Relaxed structures: Ibam Ba2ZnAs2(010) on P42/mnm MnF2(110)

1 cell of Ba2ZnAs2(010) on 2 of MnF2(110), with [001] along [001]; the film is strained by +0.6% and −0.6% in the plane and +0.3% along its normal. The learned potential PET-MAD placed the film on the substrate, for up to three pairs of terminations. DFT then relaxed up to 6 Å on each side of the interface, with the rest of the substrate held and the rest of the film rigid, and the same atoms of each slab alone.

The interface (16 As, 16 Ba, 48 F, 24 Mn and 8 Zn atoms), relaxed in r2SCAN+rVV10:
112
Lattice="6.5793 0 0 0 6.8383 0 0 0 60.48" pbc="T T F"
F 0 0 7.497
F 3.29 0 7.497
Mn 1.645 0 8.838
Mn 4.934 0 8.838
F 1.645 2.078 8.838
F 4.934 2.078 8.838
Mn 0 3.419 8.838
Mn 3.29 3.419 8.838
F 1.645 4.76 8.838
F 4.934 4.76 8.838
F 0 0 10.179
F 3.29 0 10.179
F 0 3.419 10.916
F 3.29 3.419 10.916
Mn 0 0 12.257
Mn 3.29 0 12.257
F 1.645 1.341 12.257
F 4.934 1.341 12.257
Mn 1.645 3.419 12.257
Mn 4.934 3.419 12.257
F 1.645 5.498 12.257
F 4.934 5.498 12.257
F 0 3.419 13.598
F 3.29 3.419 13.598
F 0 0 14.335
F 3.29 0 14.335
Mn 1.645 0 15.676
Mn 4.934 0 15.676
F 1.645 2.078 15.676
F 4.934 2.078 15.676
Mn 0 3.419 15.676
Mn 3.29 3.419 15.676
F 1.645 4.76 15.676
F 4.934 4.76 15.676
F 0 0 17.017
F 3.29 0 17.017
F 0 3.419 17.754
F 3.29 3.419 17.754
Mn 0 0 19.095
Mn 3.29 0 19.095
F 1.645 1.341 19.095
F 4.934 1.341 19.095
Mn 1.645 3.419 19.095
Mn 4.934 3.419 19.095
F 1.645 5.498 19.095
F 4.934 5.498 19.095
F 0 3.419 20.436
F 3.29 3.419 20.436
F 0 0 21.174
F 3.29 0 21.174
F 1.647 2.067 22.523
F 4.934 2.078 22.498
Mn 0.001 3.418 22.468
Mn 3.291 3.421 22.468
F 1.644 4.761 22.5
F 4.937 4.772 22.523
Mn 4.934 0.009 22.581
Mn 1.645 6.83 22.581
F 0 0.002 23.949
F 3.289 6.836 23.949
F 0.002 3.417 24.513
F 3.294 3.424 24.513
F 4.927 1.243 25.727
F 1.638 5.597 25.724
Mn 4.938 3.304 25.811
Mn 1.649 3.536 25.808
Mn 6.576 0.007 26.121
Mn 3.287 6.833 26.123
F 1.647 1.363 26.207
F 4.937 5.478 26.207
F 0.006 3.423 27.103
F 3.295 3.42 27.103
Ba 1.663 2.152 28.979
Ba 4.952 4.692 28.979
As 4.955 1.247 29.231
As 1.666 5.596 29.231
Zn 0.02 0.002 30.733
Zn 3.31 0.003 30.734
As 1.665 1.404 32.221
As 4.954 5.44 32.222
Ba 4.955 2.045 32.631
Ba 1.664 4.798 32.631
Ba 1.657 1.337 35.627
Ba 4.946 5.51 35.628
As 4.947 2.083 36.035
As 1.655 4.765 36.034
Zn 0.013 3.422 37.499
Zn 3.3 3.425 37.498
As 1.659 2.081 38.961
As 4.945 4.766 38.961
Ba 4.947 1.336 39.368
Ba 1.656 5.512 39.367
Ba 1.656 2.091 42.364
Ba 4.947 4.756 42.363
As 4.944 1.346 42.77
As 1.658 5.502 42.771
Zn 0.01 0.006 44.234
Zn 3.303 0.003 44.235
As 1.655 1.347 45.697
As 4.948 5.5 45.697
Ba 4.945 2.093 46.103
Ba 1.657 4.755 46.105
Ba 1.653 1.329 49.054
Ba 4.943 5.523 49.054
As 4.946 2.041 49.505
As 1.653 4.809 49.504
Zn 0.011 3.428 50.895
Zn 3.299 3.427 50.894
As 1.653 2.046 52.346
As 4.94 4.807 52.347
Ba 4.944 1.454 52.794
Ba 1.653 5.398 52.795

The strained slab of Ibam Ba2ZnAs2(010) alone (16 As, 16 Ba and 8 Zn atoms), relaxed in r2SCAN+rVV10:
40
Lattice="6.5793 0 0 0 6.8383 0 0 0 38.4" pbc="T T F"
Ba 1.782 1.982 7.295
Ba 5.072 4.846 7.295
As 5.072 1.4 7.703
As 1.782 5.43 7.703
Zn 0.137 6.834 9.147
Zn 3.427 6.834 9.147
As 1.782 1.373 10.566
As 5.072 5.455 10.566
Ba 5.072 2.09 10.974
Ba 1.783 4.737 10.972
Ba 1.785 1.324 13.965
Ba 5.073 5.497 13.966
As 5.075 2.07 14.372
As 1.782 4.752 14.372
Zn 0.141 3.409 15.836
Zn 3.427 3.412 15.835
As 1.786 2.068 17.299
As 5.073 4.753 17.299
Ba 5.074 1.323 17.706
Ba 1.783 5.499 17.705
Ba 1.784 2.078 20.702
Ba 5.075 4.743 20.701
As 5.072 1.332 21.108
As 1.785 5.489 21.108
Zn 0.138 6.831 22.572
Zn 3.431 6.828 22.573
As 1.783 1.333 24.035
As 5.076 5.487 24.035
Ba 5.073 2.08 24.441
Ba 1.784 4.742 24.442
Ba 1.781 1.315 27.392
Ba 5.07 5.51 27.392
As 5.073 2.028 27.843
As 1.781 4.796 27.841
Zn 0.139 3.415 29.233
Zn 3.427 3.414 29.231
As 1.781 2.033 30.684
As 5.068 4.794 30.685
Ba 5.071 1.441 31.131
Ba 1.781 5.385 31.133
